Relaxed structures from a DFT study of the gas-phase reaction HF + Si(NH2)4 → NH3 + SiF(NH2)3; second reactant: a molecular model of an amino group, surface modeled: silicon nitride

They can include metastable forms and fragments. Learned potentials proposed many of the starting structures.

The reactants' complex (1 F, 9 H, 4 N and 1 Si atoms, singlet), relaxed in ωB97X-D3(BJ):
15
pbc="F F F"
F -2.127 0.42 -1.928
H -1.214 0.078 -1.832
N 0.085 1.678 0.271
H 0.155 2.203 1.13
H -0.617 2.072 -0.339
Si 0.244 -0.027 0.315
N 1.604 -0.326 1.305
H 2.41 0.278 1.284
H 1.826 -1.255 1.623
N -0.97 -1.093 0.886
H -1.13 -1.171 1.879
H -1.841 -1.138 0.376
N 0.272 -0.418 -1.402
H 0.357 -1.404 -1.617
H 0.947 0.102 -1.951
